Relaxed structures: Im-3m Mo(100) on Fm-3m Pd(100)

4 cells of Mo(100) on 5 of Pd(100), with [010] along [01-3]; the film is strained by −2.1% and −2.1% in the plane and +1.5% along its normal. The learned potential PET-MAD placed the film on the substrate, for up to three pairs of terminations. DFT then relaxed up to 6 Å on each side of the interface, with the rest of the substrate held and the rest of the film rigid, and the same atoms of each slab alone.

The interface (Mo32Pd30), relaxed in r2SCAN+rVV10:
62
Lattice="2.7557 5.5115 0 -5.5115 2.7557 0 0 0 35.84" pbc="T T F"
Pd -1.376 1.379 6.527
Pd -4.132 4.134 6.527
Pd -1.376 4.134 6.527
Pd 1.38 4.134 6.527
Pd -1.376 6.89 6.527
Pd -5.511 2.756 8.447
Pd -2.755 2.756 8.447
Pd 0.001 2.756 8.447
Pd -2.755 5.512 8.447
Pd 0.001 5.512 8.447
Pd -1.377 1.379 10.379
Pd -4.132 4.135 10.379
Pd -1.377 4.135 10.379
Pd 1.379 4.135 10.379
Pd -1.377 6.891 10.379
Pd -2.76 2.762 12.324
Pd 0.001 2.757 12.293
Pd -2.75 5.508 12.324
Pd 0.006 5.518 12.324
Pd 2.752 5.508 12.324
Pd -1.343 1.413 14.28
Pd -1.343 4.102 14.281
Pd 1.345 4.102 14.281
Pd -4.166 4.17 14.28
Pd -1.377 6.891 14.255
Pd -2.831 2.818 16.203
Pd 2.697 5.438 16.204
Pd -2.679 5.452 16.207
Pd 0.063 5.59 16.206
Pd -0.001 2.76 16.615
Mo -2.026 1.805 18.328
Mo -4.552 3.494 18.327
Mo -0.959 4.788 18.329
Mo -3.487 6.479 18.327
Mo -0.001 2.763 19.796
Mo -2.757 4.141 19.944
Mo 1.376 5.519 19.944
Mo -1.38 6.897 19.905
Mo -2.058 2.059 21.531
Mo -4.809 3.463 21.531
Mo -0.706 4.819 21.532
Mo -3.457 6.223 21.531
Mo -0.002 2.763 23.067
Mo -2.757 4.141 23.086
Mo 1.376 5.519 23.086
Mo -1.38 6.897 23.083
Mo -2.069 2.074 24.715
Mo -4.824 3.452 24.715
Mo -0.691 4.83 24.715
Mo -3.447 6.208 24.715
Mo -0.001 2.764 26.28
Mo -2.756 4.142 26.28
Mo 1.377 5.519 26.28
Mo -1.379 6.897 26.28
Mo -2.066 2.074 27.959
Mo -4.822 3.451 27.959
Mo -0.688 4.829 27.959
Mo -3.444 6.207 27.959
Mo 0.009 2.764 29.369
Mo -2.747 4.142 29.369
Mo 1.387 5.52 29.369
Mo -1.369 6.898 29.369

The strained slab of Im-3m Mo(100) alone (Mo32), relaxed in r2SCAN+rVV10:
32
Lattice="2.7557 5.5115 0 -5.5115 2.7557 0 0 0 24" pbc="T T F"
Mo -2.137 2.284 6.51
Mo -4.761 3.249 6.51
Mo -0.631 4.627 6.51
Mo -3.517 6.419 6.51
Mo -0.002 2.758 7.997
Mo -2.764 4.153 7.997
Mo 1.369 5.531 7.996
Mo -1.381 6.891 7.997
Mo -2.073 2.079 9.629
Mo -4.828 3.454 9.629
Mo -0.694 4.832 9.629
Mo -3.451 6.213 9.629
Mo -0.006 2.766 11.189
Mo -2.762 4.145 11.188
Mo 1.372 5.523 11.188
Mo -1.384 6.9 11.189
Mo -2.073 2.078 12.821
Mo -4.829 3.456 12.821
Mo -0.695 4.833 12.821
Mo -3.451 6.211 12.821
Mo -0.005 2.767 14.387
Mo -2.761 4.145 14.387
Mo 1.373 5.523 14.387
Mo -1.383 6.901 14.387
Mo -2.07 2.077 16.065
Mo -4.826 3.455 16.065
Mo -0.692 4.833 16.065
Mo -3.448 6.211 16.065
Mo 0.005 2.768 17.475
Mo -2.751 4.146 17.475
Mo 1.383 5.524 17.475
Mo -1.373 6.902 17.475
